Relaxed point defects in STh2O2Te (P4/nmm)

Each is one defect in a periodic cell, named by the atoms that it adds and removes. Nearby atoms may have rearranged, and its site needn't be the most stable one. Unless it was free, the lattice is the bulk crystal's, which may come from another functional.

One interstitial H atom (HO32S16Te16Th32, charge +1), relaxed in r2SCAN+rVV10:
97
Lattice="8.0104 8.0104 0 -8.0104 8.0104 0 0 0 15.3087" pbc="T T T"
S 1.004 1.012 0.944
S 1.002 5.021 0.937
S 5.008 5.017 0.94
S -3 9.019 0.945
S 1.004 9.022 0.942
S 5.005 9.025 0.937
S 1.007 13.026 0.945
S -3.004 5.02 0.951
Th -1.005 3.019 1.994
Th 3.006 3.023 2.005
Th -5.006 7.02 2.009
Th -0.999 7.024 2.018
Th 3.002 7.023 2.013
Th 7.002 7.019 2.004
Th -1 11.025 2.006
Th 3.001 11.024 2.018
O -1.01 1.018 3.337
O 0.997 3.025 3.336
O -7.008 7.02 3.349
O -3.003 11.029 3.349
O -3.002 3.021 3.352
O -5.006 5.034 3.381
O -1.005 5.017 3.353
O 3.005 5.017 3.355
O -3.02 7.02 3.38
O 1 7.021 3.353
O 5.007 7.02 3.352
O -5.005 9.022 3.351
O -1 9.026 3.353
O 3.004 9.025 3.355
O 0.999 11.025 3.351
O -1.004 13.028 3.351
Th 0.983 1.031 4.617
Th -2.985 4.999 4.664
Th 1.003 5.024 4.677
Th 5.003 5.022 4.677
Th -2.993 9.043 4.663
Th 1.003 9.022 4.683
Th 5.001 9.022 4.676
Th 0.981 13.017 4.662
Te -0.993 3.01 6.288
Te 2.994 3 6.287
Te -5.038 7.049 6.304
Te -1.01 7.02 6.289
Te 3.007 7.017 6.294
Te 7.023 7.032 6.285
Te -1.002 11.028 6.297
Te 3.005 11.033 6.29
H -6.034 8.047 7.656
Te -3.003 5.018 9.03
Te 1.012 5.004 9.027
Te -6.975 8.993 9.014
Te -3.014 9.008 9.033
Te 1.01 9.023 9.02
Te 5.02 9.021 9.027
Te -2.995 13.022 9.022
Te 1.02 13.038 9.031
Th -0.988 7.017 10.64
Th 3.011 7.016 10.634
Th -0.991 11.018 10.64
Th 3.01 11.017 10.641
Th -1.016 3.033 10.655
Th -4.979 6.995 10.702
Th -4.977 11.034 10.656
Th -1.007 15.003 10.657
O -0.977 1.007 11.934
O 1.009 2.991 11.933
O -2.992 3.011 11.965
O -4.994 5.004 11.983
O -0.995 5.007 11.966
O 3.013 5.013 11.967
O -7.003 7.016 11.966
O -2.988 7.01 11.981
O 1.009 7.013 11.962
O 5.012 7.013 11.966
O -5.001 9.019 11.967
O -0.995 9.018 11.965
O 3.013 9.018 11.964
O -2.994 11.021 11.967
O 1.008 11.021 11.963
O -0.995 13.019 11.97
Th 1.008 1.008 13.309
Th -2.992 5.009 13.325
Th 1.012 5.015 13.301
Th 5.013 5.014 13.314
Th -2.988 9.02 13.314
Th 1.01 9.016 13.305
Th 5.011 9.015 13.301
Th 1.007 13.015 13.314
S -0.992 3.008 14.366
S 3.006 3.013 14.372
S -5.001 7.017 14.374
S -0.992 7.015 14.381
S 3.009 7.017 14.376
S 7.014 7.021 14.372
S -0.995 11.021 14.378
S 3.012 11.018 14.381

One interstitial H atom (HO32S16Te16Th32, charge -1), loosely relaxed in r2SCAN+rVV10:
97
Lattice="8.0104 8.0104 0 -8.0104 8.0104 0 0 0 15.3087" pbc="T T T"
S -2.984 4.987 0.964
S 0.978 5.026 0.964
S 5.027 5.027 0.964
S -6.982 9.012 0.961
S -3.033 9.011 0.962
S 0.99 9.011 0.952
S 5.014 9.012 0.951
S 0.978 12.996 0.964
Th -1.001 3.006 2.013
Th 3.002 3.017 2.018
Th -5.009 6.995 2.018
Th -1.005 7.007 2.013
Th 3.002 7.015 2.015
Th -1.005 11.016 2.013
Th 3.002 11.008 2.015
Th -1.001 15.018 2.013
O -0.997 1.001 3.357
O 1.004 3.008 3.355
O -1.002 5.006 3.368
O 3.003 5.013 3.355
O -7.007 7.005 3.355
O -3.009 7.005 3.355
O 0.999 7.013 3.358
O 5.006 7.013 3.358
O -5.008 9.012 3.362
O -1.009 9.011 3.357
O 3.003 9.012 3.355
O -3.009 11.018 3.355
O 0.999 11.01 3.358
O 5.006 11.01 3.358
O -1.002 13.017 3.368
O 3.003 13.011 3.355
Th 1.003 1.001 4.676
Th -3.003 5.003 4.679
Th 0.997 5.01 4.679
Th 5.007 5.009 4.679
Th -3.01 9.012 4.676
Th 0.996 9.011 4.678
Th 5.009 9.012 4.678
Th 0.997 13.014 4.679
Te -1 3.009 6.289
Te 3 3.019 6.29
Te -5.006 6.994 6.289
Te -1.008 7.005 6.288
Te 3.004 7.001 6.289
Te -1.006 11.018 6.287
Te 3 11.023 6.291
Te -1.002 15.015 6.288
Te 0.998 1.004 9.021
Te -2.996 4.998 9.024
Te 0.991 5.015 9.024
Te 5.014 5.015 9.024
Te -3.005 9.01 9.021
Te 0.988 9.014 9.027
Te 5.016 9.011 9.026
Te 0.992 13.005 9.024
Th 3.002 3.017 10.636
Th -5.008 6.996 10.636
Th 3.003 7.016 10.639
Th 3.003 11.007 10.639
Th -0.987 2.994 10.669
Th -1.018 7.019 10.67
Th -1.018 11.005 10.67
Th -0.987 15.029 10.669
O 3.002 5.032 11.937
O -5.009 9.012 11.943
O 3.002 12.991 11.937
O -0.999 1.001 11.963
O 1.015 3.012 11.959
O -1.003 5.007 11.968
O -6.995 7.001 11.959
O -3.022 7.001 11.959
O 0.998 7.019 11.968
O 5.006 7.019 11.968
O -1.008 9.012 11.965
O 3.002 9.012 11.961
O -3.022 11.022 11.959
O 0.998 11.004 11.968
O 5.006 11.004 11.968
O -1.003 13.017 11.968
Th -3.011 4.997 13.312
Th 1.006 5.016 13.312
Th 4.999 5.016 13.312
Th 0.984 9.012 13.304
Th 5.022 9.012 13.304
Th 1.006 13.007 13.312
Th -6.913 9.012 13.363
Th -3.105 9.012 13.363
H -4.984 9.012 14.322
S -0.992 3 14.385
S 3.003 3.261 14.4
S -5.008 6.752 14.4
S -1.014 7.013 14.385
S 3.003 7.037 14.387
S -1.014 11.01 14.385
S 3.003 10.986 14.387
S -0.992 15.023 14.385
